Relaxed structures: R-3m PtCoO2(0001) on Fm-3m Au(111)

1 cell of PtCoO2(0001) on 1 of Au(111), with [11-20] along [10-1]; the film is strained by +3.3% and +3.3% in the plane and −1.1% along its normal. The learned potential PET-MAD placed the film on the substrate, for up to three pairs of terminations. DFT then relaxed up to 6 Å on each side of the interface, with the rest of the substrate held and the rest of the film rigid, and the same atoms of each slab alone.

The interface (5 Au, 2 Co, 4 O and 2 Pt atoms), relaxed in r2SCAN+rVV10:
13
Lattice="2.9074 0 0 -1.4537 2.5178 0 0 0 34.56" pbc="T T F"
Au 0.001 1.676 6.543
Au 1.454 2.514 8.971
Au 1.454 0.839 11.342
Au 0.016 1.67 13.694
Au -1.415 2.497 16.047
Pt 1.463 0.834 18.323
O 1.468 0.832 20.375
Co -1.44 2.511 21.3
O 0.014 1.671 22.233
Pt 0.014 1.671 24.235
O 0.013 1.671 26.206
Co 1.467 0.834 27.166
O -1.439 2.514 28.001

The strained slab of R-3m PtCoO2(0001) alone (2 Co, 4 O and 2 Pt atoms), relaxed in r2SCAN+rVV10:
8
Lattice="2.9074 0 0 -1.4537 2.5178 0 0 0 23.04" pbc="T T F"
Pt 1.451 0.84 6.707
O 1.463 0.832 8.723
Co -1.444 2.51 9.651
O 0.009 1.671 10.585
Pt 0.01 1.673 12.588
O 0.009 1.673 14.559
Co 1.463 0.836 15.519
O -1.443 2.515 16.354
